Relaxed structures: amorphous Si52Ca48 oxynitride with 10% N

A learned potential made each cell by melting and quenching, and DFT then relaxed it at 0 K.

A cell of the glass, with its volume free (Ca19N6O52Si21), relaxed in r2SCAN+rVV10:
98
Lattice="10.8838 0 0 0 10.8838 0 0 0 10.8838" pbc="T T T"
Si 9.538 6.63 0.02
O 6.336 3.222 0.097
O 4.43 1.097 0.227
Ca 2.04 5.287 0.2
Ca 6.664 5.776 0.171
N 2.672 8.069 0.233
O 8.958 5.187 0.357
O 1.183 10.476 0.418
O 3.719 3.641 0.497
Si 4.898 2.555 0.751
O 4.616 6.372 0.87
O 10.055 7.586 1.217
Ca 9.59 3.284 1.429
Si 3.667 7.565 1.475
Si 6.295 8.918 1.542
O 0.958 2.23 1.803
O 4.706 8.804 1.943
O 0.63 4.825 2.011
N 7.365 7.73 1.985
O 6.629 10.403 2.249
O 5.173 2.456 2.341
Si 8.954 8.209 2.312
O 9.199 9.854 2.277
Ca 0.342 0.199 2.518
O 8.498 1.471 2.457
Ca 4.308 4.796 2.572
Ca 4.229 0.06 2.734
Si 1.14 3.498 2.818
O 3.016 6.897 2.822
Si 8.092 10.882 2.899
O 8.537 4.377 3.12
Ca 7 2.828 3.528
Ca 0.557 6.736 3.531
N 2.587 3.774 3.586
O 9.473 7.737 3.721
O 2.235 0.127 3.949
O 10.806 3.14 3.945
O 5.95 4.975 4.265
Si 9.451 4.026 4.426
Ca 7.817 6.456 4.511
O 8.027 10.743 4.548
O 4.519 9.775 4.707
O 1.524 8.523 4.82
N 10.712 10.718 4.952
N 9.901 5.469 5.106
Ca 3.376 7.472 5.118
Si 1.39 10.105 5.067
O 5.416 2.581 5.248
Si 2.469 4.144 5.181
O 8.636 2.951 5.34
Si 5.383 4.176 5.549
O 1.589 5.516 5.573
Ca 3.724 1.144 5.72
Si 9.253 10.376 5.689
O 3.881 4.777 5.824
O 6.597 8.527 5.793
Ca 10.805 1.998 6.145
O 2.124 2.85 6.076
Si 5.248 9.439 6.111
Si 0.075 5.492 6.362
O 9.012 8.919 6.412
Ca 7.118 1.697 6.607
O 2.096 10.56 6.565
O 5.533 10.865 6.841
O 9.049 0.58 6.915
O 6.177 4.3 6.943
Si 7.687 8.136 6.98
O 4.318 8.426 7.003
N 7.781 6.49 7.09
O 0.115 4.158 7.287
O 0.115 6.825 7.329
Si 6.858 5.419 7.949
Si 2.18 0.307 8.083
O 3.344 1.453 8.127
Ca 2.37 3.783 8.146
O 7.156 8.928 8.35
O 0.787 0.978 8.497
Si 0.856 7.056 8.745
O 6.776 1.702 8.83
O 2.258 6.242 8.787
O 7.679 4.283 8.928
O 5.764 6.002 8.99
Ca 5.113 0.205 9.104
Ca 9.592 0.487 9.134
Ca 4.159 7.511 9.068
O 0.81 8.607 9.237
O 2.792 10.117 9.229
Ca 10.069 4.171 9.267
Si 7.386 2.853 9.744
O 10.814 6.31 9.92
Si 7.663 8.846 9.894
O 1.182 3.615 9.961
O 8.291 7.334 10.091
O 8.883 2.446 10.234
Si 1.819 9.305 10.395
O 8.653 9.946 10.378
O 6.213 8.987 10.733
Ca 2.063 1.765 10.755

A cell of the glass, with its volume free (Ca20N6O53Si21), relaxed in r2SCAN+rVV10:
100
Lattice="10.9901 0 0 0 10.9901 0 0 0 10.9901" pbc="T T T"
O 4.537 4.302 0.063
O 2.251 2.279 0.287
Ca 1.646 4.62 0.258
Ca 10.32 1.712 0.485
Si 7.49 1.981 0.459
Si 0.184 7.291 0.539
O 4.301 8.497 0.454
Si 5.871 8.744 0.551
Ca 8.72 9.714 0.929
O 5.989 1.551 0.954
O 6.824 7.537 1.017
O 10.651 3.824 1.14
O 9.758 7.754 1.19
Ca 5.941 5.412 1.321
O 8.284 5.238 1.628
O 1.212 6.617 1.627
O 6.257 9.998 1.558
O 8.363 2.66 1.663
Ca 1.82 0.73 1.887
Si 5.507 0.372 2.002
Si 9.304 4.034 2.019
O 3.94 0.181 2.181
O 10.148 0.17 2.162
Ca 2.978 8.107 2.2
O 4.039 6.204 2.252
Ca 8.656 6.967 3.228
O 8.424 9.42 3.324
O 6.156 0.879 3.376
O 2.946 4.086 3.391
O 9.825 4.198 3.538
O 5.59 4.759 3.644
Si 4.041 5.311 3.567
Si 9.44 10.702 3.572
Ca 0.75 5.395 3.765
O 1.93 1.529 3.991
O 3.804 8.849 4.248
O 10.65 7.271 4.338
O 10.702 10.008 4.399
N 8.737 0.884 4.563
Si 7.133 1.323 4.634
Si 2.558 2.928 4.594
Ca 4.106 0.261 4.691
O 7.092 2.959 4.81
O 3.608 6.239 4.848
Si 6.574 4.538 4.979
O 7.841 5.514 4.995
Si 10.569 8.576 5.276
O 3.891 2.524 5.374
O 1.436 3.771 5.399
Si 4.204 7.75 5.365
Ca 7.249 9.457 5.439
Ca 9.4 3.22 5.532
O 5.768 7.76 5.745
Ca 0.902 0.366 5.844
O 6.251 0.587 5.798
O 1.034 8.916 5.99
O 5.734 4.633 6.324
N 9.286 8.58 6.35
O 2.989 10.906 6.547
O 3.374 7.889 6.791
Ca 5.466 2.473 7.039
O 10.541 1.561 7.222
Si 1.81 8.183 7.198
O 10.696 4.189 7.396
Ca 2.247 4.656 7.408
Ca 6.699 6.32 7.436
O 1.188 6.747 7.472
O 7.788 2.741 7.614
O 7.457 9.81 7.829
Si 8.917 8.841 7.978
Si 3.203 10.55 8.097
Si 10.812 2.816 8.193
Ca 10.176 6.189 8.155
O 4.674 9.699 8.295
Ca 8.689 0.708 8.455
O 4.29 3.756 8.52
N 1.944 9.337 8.507
O 8.329 7.502 8.635
Si 6.143 10.221 8.802
O 6.198 0.81 8.946
O 8.229 5.062 8.893
O 1.237 2.773 8.997
Si 8.143 3.497 8.974
N 10.013 9.604 8.999
N 3.22 0.861 9.109
O 5.354 6.209 9.313
O 9.629 2.779 9.391
Ca 3.647 7.767 9.446
O 2.814 5.637 9.538
Si 4.322 4.977 9.594
Si 0.588 9.739 9.644
Si 1.889 1.447 9.897
O 6.483 9.32 10.127
Ca 4.677 2.197 10.195
O 7.192 3.102 10.289
O 10.82 6.227 10.35
N 0.762 0.286 10.353
Ca 8.451 6.504 10.679
O 8.343 0.758 10.872
O 0.944 8.636 10.902

A cell of the glass, with its volume free (Ca20N6O55Si22), relaxed in r2SCAN+rVV10:
103
Lattice="11.1007 0 0 0 11.1007 0 0 0 11.1007" pbc="T T T"
Ca 5.214 3.167 0.057
Si 2.602 0.562 0.158
O 8.839 5.64 0.369
O 3.734 1.636 0.573
O 3.362 5.397 0.842
O 10.211 2.693 0.943
O 6.068 10.206 0.946
Ca 10.672 0.413 1.223
Ca 1.95 8.877 1.161
Si 6.9 0.516 1.297
O 6.551 4.697 1.294
O 4.144 8.222 1.334
O 1.937 0.111 1.585
O 1.567 3.413 1.783
Ca 8.659 8.915 1.815
Si 5.435 8.998 1.845
O 8.362 0.178 1.912
Si 2.521 4.755 2.061
Si 11.076 3.155 2.211
Ca 5.089 6.011 2.235
O 6.539 7.888 2.199
O 10.896 9.438 2.175
O 6.091 1.111 2.66
Ca 8.481 5.227 2.697
Ca 3.06 1.817 2.899
O 1.584 5.837 2.892
O 3.684 4.174 3.063
O 11.072 1.729 3.171
N 10.496 4.311 3.21
O 8.759 7.367 3.397
O 1.969 8.734 3.445
O 5.269 9.74 3.358
Si 0.535 9.408 3.631
Si 5.651 0.163 3.919
Ca 8.541 1.805 4.037
Si 0.429 5.341 4.043
O 7.685 3.816 4.39
O 0.891 10.829 4.418
O 5.881 5.819 4.488
Ca 6.728 7.953 4.483
O 4.293 0.637 4.588
Si 0.453 1.282 4.73
O 10.426 8.953 4.659
Si 9.619 7.499 4.783
O 6.957 0.105 4.936
O 1.516 4.631 5.106
N 10.677 6.287 5.087
Ca 3.372 9.511 5.104
Ca 3.748 5.098 5.18
N 1.85 2.009 5.302
Si 6.574 4.534 5.323
N 10.18 1.322 5.745
O 5.382 3.516 5.807
N 8.43 7.616 5.974
O 3.653 7.189 6.129
Si 1.541 3.404 6.16
O 5.75 9.308 6.197
O 1.65 8.816 6.312
Si 6.678 10.602 6.545
Ca 4.095 1.69 6.649
Ca 10.978 10.099 6.62
O 7.143 5.132 6.736
O 2.883 3.788 7.049
Ca 9.49 5.402 6.982
O 0.242 3.375 7.136
Si 2.407 7.653 7.085
Si 10.175 2.17 7.22
O 8.073 10.032 7.207
O 6.217 0.776 7.417
Ca 5.638 7.073 7.381
Si 8.59 8.46 7.379
O 8.938 3.055 7.735
O 1.542 6.422 7.684
O 3.748 10.896 7.786
Ca 6.684 3.206 7.967
O 10.075 8.56 7.96
O 3.057 8.407 8.435
O 1.258 10.468 8.415
O 10.532 1.152 8.488
O 4.315 5.641 8.526
O 7.702 7.572 8.481
Si 3.461 4.272 8.561
Si 2.826 10.028 8.759
O 4.425 3.027 8.955
O 10.639 5.565 9.122
Si 1.122 5.903 9.197
O 2.087 4.573 9.424
Si 0.352 0.223 9.471
O 5.683 8.756 9.518
Ca 5.391 11.025 9.642
O 7.275 4.128 9.94
Si 7.026 8 9.945
Ca 10.274 7.941 10.038
Ca 9.623 3.773 10.128
O 1.381 7.077 10.31
Ca 3.862 7.147 10.305
O 1.29 1.211 10.388
N 3.126 10.291 10.397
O 10.678 10.304 10.43
O 6.426 6.588 10.584
O 8.215 8.62 10.794
O 6.684 1.395 11.095
Si 7.324 5.275 11.073

A cell of the glass, with its volume free (Ca20N6O55Si22), relaxed in r2SCAN+rVV10:
103
Lattice="11.1398 0 0 0 11.1398 0 0 0 11.1398" pbc="T T T"
O 10.649 6.108 0.067
O 7.895 6.263 0.265
O 3.956 9.246 0.421
O 6.966 3.824 0.554
O 2.757 1.219 0.709
O 1.065 10.318 0.859
Ca 4.721 2.322 1.01
Si 6.75 10.447 1.322
Si 7.363 5.226 1.43
O 1.477 5.24 1.452
O 8.4 10.468 1.647
O 10.438 1.439 1.689
Ca 1.221 2.623 1.674
Ca 4.461 7.403 1.696
O 6.115 0.682 1.934
Ca 8.218 2.148 1.911
O 1.004 7.975 1.915
O 6.196 9.139 2.042
O 6.083 5.832 2.188
O 9.085 7.89 2.298
Si 1.019 9.521 2.336
O 3.449 3.652 2.397
N 8.627 4.894 2.514
Si 9.121 9.409 2.698
Si 2.4 4.837 2.801
Ca 10.698 6.344 2.804
N 10.64 10.112 3.009
Si 10.498 0.714 3.143
O 3.2 6.12 3.324
Ca 4.583 10.386 3.32
N 2.246 9.902 3.392
Ca 7.15 7.373 3.479
O 6.839 3.225 3.621
O 1.239 4.213 3.731
O 0.817 1.169 3.803
O 9.124 1.036 3.875
Si 7.967 4.391 3.982
Ca 4.997 4.709 4.091
O 4.961 8.046 4.077
O 8.292 9.366 4.175
Si 1.903 0.015 4.472
Ca 2.261 7.761 4.648
O 3.261 0.861 4.708
O 0.003 7.37 4.782
O 9.153 3.654 4.862
O 7.161 5.48 4.906
Ca 7.369 1.642 5.048
O 6.164 10.859 4.998
Si 7.315 9.84 5.402
Ca 10.465 9.325 5.505
Ca 1.915 2.862 5.635
Si 5.036 8.132 5.69
O 1.125 10.634 5.801
O 3.73 4.269 6.012
O 6.675 8.463 6.02
O 3.971 9.193 6.191
O 4.902 6.606 6.307
O 8.425 10.568 6.362
Si 9.499 3.662 6.463
O 2.211 6.429 6.497
Ca 4.337 0.281 6.63
O 5.816 2.218 6.746
Ca 0.002 6.303 6.712
O 11.007 3.272 6.877
Si 3.572 5.661 6.86
O 8.451 2.466 7.016
O 9.126 5.106 7.05
Ca 6.965 5.636 7.306
O 2.679 1.602 7.497
O 10.569 8.379 7.561
Si 7.001 2.272 7.85
Ca 1.131 0.087 7.975
Si 8.479 10.876 8.006
O 9.886 0.385 8.404
N 7.092 0.625 8.429
Ca 4.178 3.031 8.365
N 3.926 5.352 8.466
O 8.322 9.382 8.646
N 6.795 3.551 8.896
Si 9.664 8.472 8.887
O 4.955 10.135 9.079
Ca 10.584 2.633 9.196
O 9.093 6.95 9.193
O 3.335 7.961 9.335
Si 5.969 0.184 9.661
Si 3.441 6.31 9.726
O 2.448 10.349 9.803
O 9.059 4.427 10.032
O 1.745 6.113 10.017
Si 3.816 9.38 9.991
O 5.11 1.471 10.064
O 0.664 0.955 10.161
O 10.435 9.056 10.164
Si 7.749 3.393 10.259
Si 9.181 5.985 10.481
O 8.549 2.035 10.656
O 0.716 3.68 10.694
Ca 1.202 8.242 10.826
O 6.805 10.574 10.845
Ca 9.832 0.008 10.915
Si 1.843 0.239 10.99
Si 0.909 5.195 11.072
O 4.119 6.098 11.132

A cell of the glass, with its volume free (Ca20N6O53Si21), relaxed in r2SCAN+rVV10:
100
Lattice="11.0029 0 0 0 11.0029 0 0 0 11.0029" pbc="T T T"
O 10.191 0.552 0.031
O 6.657 3.714 0.08
Si 7.745 2.511 0.285
N 9.294 3.233 0.618
O 1.835 7.68 0.672
N 8.264 9.65 0.746
Ca 3.625 0.729 0.753
O 5.541 10.248 0.757
Ca 4.954 4.821 0.927
Si 7.97 7.944 0.992
O 1.965 2.392 1.225
O 9.244 7.061 1.318
Ca 3.97 8.449 1.295
Si 6.956 10.625 1.43
N 7.301 1.326 1.501
Ca 10.81 1.591 1.943
Ca 9.595 5.006 2.332
Ca 0.001 8.286 2.284
O 4.653 6.605 2.441
O 7.056 7.981 2.362
O 0.949 10.351 2.384
O 5.688 4.038 2.989
Si 7.656 1.122 3.191
O 2.58 5.266 3.213
N 7.076 10.479 3.187
O 3.351 0.282 3.273
O 0.409 3.817 3.268
O 9.157 1.475 3.541
Ca 2.612 2.775 3.477
O 0.119 6.407 3.58
Si 1.778 10.909 3.633
Si 3.657 6.429 3.683
Si 7.643 8.929 3.675
Ca 6.443 6.175 3.807
O 2.898 7.895 3.818
O 9.234 8.775 3.818
Si 1.053 5.148 3.88
O 1.103 1.298 4.125
O 6.611 1.816 4.257
O 8.532 5.333 4.267
Si 5.787 3.232 4.361
O 6.845 8.212 4.87
O 1.656 9.889 4.947
O 4.36 2.788 4.975
Ca 4.882 0.237 5.101
O 4.443 6.12 5.059
Ca 9.739 7.185 5.332
Si 2.501 8.503 5.321
Ca 10.305 1.645 5.391
O 6.582 4.169 5.486
O 1.511 4.92 5.451
Si 8.17 4.686 5.731
N 1.351 7.564 6.12
O 3.784 9.058 6.16
N 9.228 3.535 6.331
Ca 4.247 4.446 6.699
Si 1.475 6.012 6.721
O 8.107 5.945 6.755
Ca 5.753 8.007 6.777
O 9.667 0.119 6.99
O 0.584 2.749 7.195
O 9.587 8.5 7.202
O 4.947 0.547 7.321
Ca 0.604 9.488 7.259
Si 10.432 3.952 7.39
O 0.018 5.495 7.418
O 7.225 9.764 7.379
Si 8.795 9.875 7.532
O 3.154 2.514 7.67
O 2.655 5.655 7.741
O 1.543 0.394 7.979
O 5.54 3.131 8.046
Si 1.709 1.972 8.125
Si 4.599 1.856 8.221
O 6.175 6.38 8.57
Ca 3.419 10.056 8.581
Ca 8.576 7.054 8.657
O 9.97 3.554 8.924
Ca 7.206 4.178 8.912
Ca 9.833 1.34 9.023
O 1.633 8.451 9.078
O 5.25 8.783 9.084
O 9.024 10.026 9.227
Ca 6.423 10.816 9.307
O 4.409 1.141 9.675
O 1.404 2.383 9.67
O 7.746 1.71 9.829
Si 5.673 7.366 9.757
Ca 2.373 6.202 9.92
O 9.114 5.54 10.043
Si 9.951 4.251 10.453
Si 1.467 8.881 10.641
O 3.135 4.224 10.738
O 4.494 6.811 10.695
O 7.065 7.508 10.692
Si 9.598 10.114 10.797
Si 1.811 3.363 10.937
O 0.555 4.494 10.892
O 10.837 9.061 10.927
O 2.598 10.026 10.868

A cell of the glass, with its volume free (Ca20N6O55Si22), relaxed in r2SCAN+rVV10:
103
Lattice="11.1203 0 0 0 11.1203 0 0 0 11.1203" pbc="T T T"
Si 2.196 8.09 0.203
Ca 10.277 9.24 0.17
O 1.175 10.969 0.201
Si 0.159 1.163 0.448
O 9.239 4.202 0.441
O 7.796 6.489 0.368
N 10.569 6.623 0.356
Si 7.447 8.092 0.488
O 9.829 0.484 0.634
Ca 0.654 4.16 0.633
O 5.1 5.236 0.61
O 3.285 7.011 0.707
N 5.771 8.161 0.815
Si 9.222 5.779 0.859
Si 3.955 4.027 0.997
N 5.718 11.047 1.014
O 4.873 2.699 1.161
Si 4.829 6.789 1.187
O 7.358 2.069 1.306
O 1.259 8.581 1.41
Si 5.884 1.462 1.644
O 8.4 8.768 1.713
Si 5.368 9.623 1.789
O 0.621 1.752 1.897
O 3.915 9.398 2.449
O 3.373 4.44 2.502
O 9.135 5.905 2.514
Ca 9.366 1.845 2.588
Ca 2.018 10.465 2.67
O 4.924 6.572 2.802
O 0.25 4.42 2.873
O 6.391 9.368 3.122
Si 8.026 9.517 3.176
O 5.771 1.474 3.295
Ca 0.859 7.009 3.263
O 8.605 11.012 3.31
Si 9.966 4.865 3.549
Si 4.082 5.434 3.678
Ca 1.575 2.668 3.829
O 3.167 0.986 3.868
O 8.851 3.75 3.866
Si 4.704 0.904 4.416
O 8.711 8.715 4.396
O 1.073 9.083 4.352
Ca 6.796 3.169 4.507
O 5.108 4.569 4.545
N 2.899 6.279 4.508
Ca 4.583 8.599 4.541
O 10.355 5.929 4.713
Ca 8.043 6.651 4.665
O 10.693 1.682 4.835
Ca 9.826 10.584 5.238
O 5.022 10.656 5.161
O 6.104 7.245 5.525
O 4.976 1.945 5.657
Si 1.486 8.837 5.899
O 1.71 2.195 6.221
Si 2.696 6.272 6.18
Si 0.087 2.103 6.347
O 2.899 9.447 6.327
O 1.38 7.26 6.384
Ca 3.233 0.609 6.67
O 7.066 3.34 6.717
Ca 4.486 3.819 6.683
O 8.345 5.809 6.766
O 0.31 9.504 6.807
O 2.448 4.906 6.969
Ca 10.68 5.686 6.954
O 3.954 7.04 6.991
Si 5.629 6.95 7.016
O 10.668 3.433 7.111
O 8.329 10.698 7.085
N 10.782 0.812 7.412
Ca 6.623 1.143 7.356
Si 7.414 4.717 7.521
O 5.884 5.428 7.574
O 6.091 8.052 8.086
Si 0.312 10.502 8.112
Si 9.32 0.269 8.202
O 3.798 2.395 8.317
Ca 8.414 8.409 8.266
O 4.782 0.019 8.381
Ca 4.088 8.996 8.367
Ca 1.875 3.492 8.731
O 10.223 7.155 8.706
O 1.848 10.682 8.719
O 8.473 1.393 8.962
O 7.881 4.433 9.02
N 10.138 10.175 9.114
Si 4.546 1.359 9.322
Ca 9.762 3.298 9.261
O 0.391 5.02 9.469
O 5.968 1.9 9.797
Si 0.017 6.557 9.885
O 1.4 7.537 10.007
Si 2.396 10.816 10.279
O 3.402 0.914 10.437
O 0.357 2.247 10.393
O 7.956 9.013 10.399
O 3.056 9.355 10.602
Ca 7.678 0.318 10.828
Ca 6.918 3.807 10.913
O 2.794 3.935 11.051
